Relaxed structures from a DFT study of the aqueous equilibrium [Pb(H2O)6]²⁺ + C6H4O2²⁻ ⇌ [Pb(C6H4O2)(H2O)2] + 4 H2O; ligand, in any protonation state: catecholate

They can include metastable forms and fragments. Learned potentials proposed many of the starting structures.

A dissolved species (6 C, 6 H, 3 O and 1 Pb atoms, singlet), relaxed in B3LYP-D4 in a continuum of water:
16
pbc="F F F"
Pb -1.952 -2.45 -1.008
O -2.065 -0.293 -0.339
C -0.869 0.32 -0.315
C -0.716 1.626 0.177
C 0.54 2.251 0.194
C 1.663 1.571 -0.285
C 1.53 0.265 -0.781
C 0.282 -0.377 -0.806
O 0.136 -1.626 -1.28
H -1.602 2.148 0.549
H 0.634 3.268 0.585
H 2.647 2.049 -0.275
H 2.401 -0.277 -1.159
O -1.25 -2.773 1.462
H -0.595 -2.087 1.678
H -0.784 -3.614 1.602

A dissolved species (6 C, 4 H, 2 O and 1 Pb atoms, singlet), relaxed in B3LYP-D4 in a continuum of water:
13
pbc="F F F"
Pb -2.299 2.523 1.726
O -0.139 2.042 1.351
C 0.054 0.934 0.615
C 1.338 0.474 0.282
C 1.507 -0.685 -0.488
C 0.389 -1.398 -0.934
C -0.9 -0.954 -0.611
C -1.089 0.205 0.159
O -2.312 0.654 0.485
H 2.204 1.04 0.637
H 2.515 -1.028 -0.736
H 0.515 -2.303 -1.534
H -1.782 -1.503 -0.952

A dissolved species (6 C, 8 H, 4 O and 1 Pb atoms, singlet), relaxed in B3LYP-D4 in a continuum of water:
19
pbc="F F F"
Pb 2.384 1.296 -1.698
O 1.209 1.572 0.28
C 0.418 0.583 0.711
C 0.847 -0.461 1.549
C -0.041 -1.473 1.943
C -1.369 -1.46 1.508
C -1.82 -0.424 0.674
C -0.936 0.577 0.288
O -1.341 1.591 -0.55
H 1.886 -0.467 1.887
H 0.314 -2.276 2.595
H -2.06 -2.249 1.813
H -2.854 -0.391 0.322
O 0.136 0.843 -2.9
O 2.471 -0.904 -1.384
H 0.019 1.465 -3.637
H 1.932 -1.156 -0.616
H -0.569 1.074 -2.26
H -0.627 2.26 -0.525

A dissolved species (6 C, 6 H, 3 O and 1 Pb atoms, singlet), relaxed in B3LYP-D4 in a continuum of water:
16
pbc="F F F"
Pb -0.605 2.499 2.03
O 0.859 0.81 1.683
C 0.411 -0.116 0.817
C 1.212 -1.191 0.401
C 0.726 -2.15 -0.499
C -0.576 -2.043 -0.996
C -1.392 -0.976 -0.592
C -0.923 -0.005 0.308
O -1.692 1.023 0.708
H 2.229 -1.265 0.798
H 1.37 -2.978 -0.808
H -0.964 -2.785 -1.699
H -2.413 -0.881 -0.973
O 0.222 3.409 -0.249
H 0.54 2.659 -0.78
H 0.995 3.989 -0.15

A dissolved species (6 C, 6 H, 3 O and 1 Pb atoms, singlet), relaxed in B3LYP-D4 in a continuum of water:
16
pbc="F F F"
Pb -1.707 -2.013 1.951
O 0.081 -0.633 2.017
C 0.513 -0.263 0.799
C 1.543 0.677 0.633
C 1.982 1.051 -0.645
C 1.391 0.484 -1.779
C 0.362 -0.458 -1.632
C -0.091 -0.846 -0.361
O -1.073 -1.749 -0.203
H 1.996 1.114 1.527
H 2.783 1.788 -0.749
H 1.725 0.77 -2.78
H -0.108 -0.909 -2.511
O -2.965 0.223 1.586
H -3.886 0.084 1.309
H -2.547 0.68 0.838

A dissolved species (6 C, 8 H, 4 O and 1 Pb atoms, singlet), relaxed in B3LYP-D4 in a continuum of water:
19
pbc="F F F"
Pb -0.93 1.522 -2.848
O 0.69 0.515 -1.634
C 0.896 -0.018 -0.429
C 2.168 -0.555 -0.124
C 2.448 -1.158 1.104
C 1.453 -1.246 2.083
C 0.19 -0.71 1.815
C -0.099 -0.097 0.591
O -1.376 0.375 0.392
H 2.939 -0.492 -0.897
H 3.446 -1.564 1.291
H 1.655 -1.72 3.047
H -0.606 -0.755 2.563
O -1.404 2.577 -0.886
O -2.355 -0.418 -1.997
H -2.276 3.002 -0.912
H -3.307 -0.251 -2.086
H -2.151 -0.315 -1.031
H -1.381 1.308 -0.043

A dissolved species (6 C, 6 H, 3 O and 1 Pb atoms, singlet), relaxed in B3LYP-D4 in a continuum of water:
16
pbc="F F F"
Pb 0.971 3.118 0.312
O -0.766 1.9 -0.466
C -0.745 0.619 -0.059
C -1.683 -0.319 -0.517
C -1.649 -1.651 -0.079
C -0.669 -2.06 0.83
C 0.278 -1.137 1.299
C 0.261 0.2 0.871
O 1.158 1.098 1.312
H -2.445 0.013 -1.229
H -2.39 -2.363 -0.451
H -0.634 -3.096 1.179
H 1.05 -1.444 2.011
O 2.158 2 -1.704
H 1.981 1.045 -1.666
H 3.125 2.076 -1.644

A dissolved species (6 C, 8 H, 4 O and 1 Pb atoms, singlet), relaxed in B3LYP-D4 in a continuum of water:
19
pbc="F F F"
Pb -0.286 -2.504 -1.363
O -1.415 -0.664 -0.654
C -0.633 0.226 -0.022
C -1.146 1.431 0.485
C -0.321 2.355 1.143
C 1.04 2.08 1.303
C 1.573 0.882 0.804
C 0.764 -0.055 0.142
O 1.266 -1.205 -0.34
H -2.213 1.635 0.352
H -0.748 3.285 1.528
H 1.693 2.792 1.815
H 2.636 0.656 0.923
O 0.38 -0.86 -3.405
O -0.639 -3.278 1.203
H 0.53 0.014 -3.01
H -0.56 -2.473 1.741
H -1.548 -3.584 1.357
H -0.374 -0.731 -4.002

A dissolved species with 12 outer waters (6 C, 32 H, 16 O and 1 Pb atoms, singlet), relaxed in B3LYP-D4 in a continuum of water:
55
pbc="F F F"
Pb -0.926 -1.034 -0.961
O -1.38 1.158 -0.474
C -0.409 1.803 0.186
C -0.529 3.153 0.556
C 0.5 3.806 1.251
C 1.666 3.115 1.587
C 1.801 1.763 1.234
C 0.779 1.096 0.546
O 0.886 -0.209 0.215
H -1.445 3.685 0.287
H 0.383 4.858 1.524
H 2.473 3.617 2.126
H 2.703 1.205 1.497
O 0.369 0.042 -3.027
O -1.978 -1.32 1.449
H 1.049 0.704 -2.755
H -1.768 -0.554 2.046
H -1.521 -2.106 1.843
H -0.275 0.519 -3.611
O -4.49 -1.467 0.412
H -3.605 -1.409 0.852
H -5.055 -0.849 0.897
O 4.148 -2.338 1.073
H 4.282 -3.258 0.799
H 3.878 -1.859 0.249
O -0.515 -3.395 2.467
H -0.477 -4.148 1.858
H 0.353 -2.927 2.358
O -1.383 0.77 3.112
H -1.131 1.5 2.523
H -0.534 0.483 3.534
O -4.318 -0.742 -2.226
H -3.702 -1.369 -2.635
H -4.361 -1.012 -1.274
O -1.474 1.412 -4.479
H -1.937 0.886 -5.148
H -2.143 1.567 -3.757
O 3.167 -0.853 -1.026
H 2.854 -1.411 -1.775
H 2.329 -0.632 -0.535
O 0.963 -0.126 4.232
H 0.786 -0.656 5.024
H 1.296 -0.771 3.558
O 2.495 1.633 -2.2
H 2.189 2.116 -1.414
H 2.913 0.825 -1.826
O 1.981 -2.175 -3.197
H 1.325 -1.441 -3.258
H 1.467 -2.946 -2.914
O -3.148 1.774 -2.384
H -3.623 0.911 -2.347
H -2.483 1.692 -1.65
O 1.654 -1.802 2.196
H 1.357 -1.205 1.452
H 2.56 -2.081 1.932

A dissolved species with 12 outer waters (6 C, 30 H, 15 O and 1 Pb atoms, singlet), relaxed in B3LYP-D4 in a continuum of water:
52
pbc="F F F"
Pb 0.24 0.533 1.823
O 1.454 -1.408 1.747
C 0.979 -2.339 0.9
C 1.62 -3.574 0.717
C 1.09 -4.538 -0.153
C -0.092 -4.275 -0.849
C -0.739 -3.042 -0.687
C -0.215 -2.065 0.17
O -0.795 -0.853 0.307
H 2.538 -3.772 1.277
H 1.604 -5.495 -0.277
H -0.516 -5.024 -1.524
H -1.66 -2.819 -1.233
O 1.488 1.375 -0.14
H 1.807 0.676 -0.768
H 2.25 1.953 0.147
O -3.36 -0.306 0.006
H -3.523 -0.445 -0.955
H -2.413 -0.598 0.128
O -0.49 3.257 -0.578
H 0.199 2.555 -0.52
H -1.271 2.885 -0.096
O 3.224 3.12 0.884
H 2.507 3.776 1.047
H 3.369 2.663 1.747
O 1.034 4.84 1.118
H 0.638 4.822 2.003
H 0.404 4.336 0.547
O 3.616 1.596 3.151
H 3.777 0.723 2.708
H 2.779 1.482 3.626
O -0.703 -0.181 -2.389
H -0.795 0.774 -2.622
H -0.791 -0.241 -1.408
O -4.707 -2.134 1.556
H -5.55 -1.729 1.809
H -4.264 -1.458 0.987
O -2.706 2.277 0.703
H -2.987 1.367 0.43
H -2.561 2.215 1.659
O -1.017 2.455 -3.14
H -0.898 2.874 -2.252
H -1.943 2.617 -3.376
O 4.003 -0.735 1.792
H 4.504 -1.409 2.273
H 3.062 -1.076 1.761
O 2.011 -0.595 -1.937
H 1.072 -0.533 -2.234
H 2.05 -1.419 -1.425
O -3.388 -0.761 -2.76
H -3.528 -1.699 -2.957
H -2.407 -0.646 -2.742

A dissolved species with 12 outer waters (6 C, 36 H, 18 O and 1 Pb atoms, singlet), relaxed in B3LYP-D4 in a continuum of water:
61
pbc="F F F"
Pb -0.569 -0.66 -1.184
O -1.722 1.39 -0.652
C -1.019 2.209 0.149
C -1.426 3.525 0.414
C -0.66 4.371 1.229
C 0.53 3.906 1.793
C 0.953 2.591 1.543
C 0.196 1.734 0.729
O 0.599 0.474 0.476
H -2.357 3.88 -0.037
H -0.998 5.394 1.417
H 1.136 4.558 2.428
H 1.882 2.211 1.976
O 0.671 1.087 -2.711
O -0.671 -2.549 0.847
H -0.106 1.531 -3.128
H -0.091 -2.154 1.543
H -1.587 -2.384 1.175
H 1.125 0.535 -3.393
O 1.877 -1.828 -1.616
H 1.681 -2.73 -1.267
H 2.458 -1.373 -0.957
O -3.955 0.142 0.183
H -3.156 0.668 -0.084
H -4.069 -0.505 -0.55
O -3.872 -3.851 0.188
H -3.113 -4.439 0.055
H -3.6 -3.252 0.919
O 2.092 -0.767 -4.122
H 1.605 -1.295 -4.772
H 2.057 -1.29 -3.284
O 0.902 -4.209 -0.646
H 0.266 -3.74 -0.055
H 1.443 -4.754 -0.055
O 3.529 -1.362 2.683
H 3.989 -0.745 3.272
H 3.528 -0.921 1.795
O -1.715 2.354 -3.145
H -1.844 2.023 -2.212
H -2.395 1.908 -3.67
O 0.76 -1.062 2.641
H 0.737 -0.417 1.881
H 1.717 -1.214 2.812
O 3.155 -0.269 0.222
H 3.701 0.434 -0.204
H 2.251 0.13 0.345
O -4.141 -1.893 -1.752
H -3.333 -1.866 -2.287
H -4.008 -2.649 -1.129
O -3.12 -1.811 1.909
H -3.403 -1.035 1.36
H -2.664 -1.44 2.702
O 2.157 3.074 -1.511
H 1.767 3.136 -0.621
H 1.627 2.368 -1.954
O 4.519 1.799 -0.991
H 3.702 2.307 -1.235
H 4.924 1.553 -1.837
O -1.613 -0.742 3.964
H -0.701 -0.868 3.604
H -1.624 -1.22 4.806
